Relaxed structures: P63/mmc Hf(10-11) on Fm-3m MgO(100)

3 cells of Hf(10-11) on 6 of MgO(100), with [2-1-1-3] along [011]; the film is strained by +0.8% and −4.7% in the plane and +1.5% along its normal. The learned potential PET-MAD placed the film on the substrate, for up to three pairs of terminations. DFT then relaxed up to 6 Å on each side of the interface, with the rest of the substrate held and the rest of the film rigid, and the same atoms of each slab alone.

The strained slab of P63/mmc Hf(10-11) alone (Hf30), relaxed in r2SCAN+rVV10:
30
Lattice="-5.9181 0 0 -2.9591 -8.8772 0 0 0 23.04" pbc="T T F"
Hf -3.772 -6.803 6.492
Hf -2.786 -3.844 6.493
Hf -1.799 -0.884 6.492
Hf -6.7 -7.504 6.873
Hf -5.714 -4.545 6.873
Hf -4.727 -1.586 6.873
Hf -3.092 -8.622 8.858
Hf -2.106 -5.663 8.857
Hf -1.12 -2.704 8.857
Hf -5.072 -6.375 9.234
Hf -4.086 -3.416 9.234
Hf -3.099 -0.457 9.234
Hf -7.222 -7.456 11.335
Hf -6.235 -4.497 11.335
Hf -5.249 -1.538 11.335
Hf -4.308 -8.213 11.703
Hf -3.321 -5.254 11.703
Hf -2.335 -2.295 11.703
Hf -5.52 -6.323 13.788
Hf -4.534 -3.364 13.788
Hf -3.548 -0.405 13.788
Hf -2.584 -7.024 14.232
Hf -1.597 -4.065 14.232
Hf -0.611 -1.105 14.232
Hf -4.881 -8.132 16.189
Hf -3.895 -5.173 16.189
Hf -2.909 -2.214 16.189
Hf -7.815 -8.838 16.531
Hf -6.828 -5.878 16.531
Hf -5.842 -2.919 16.531
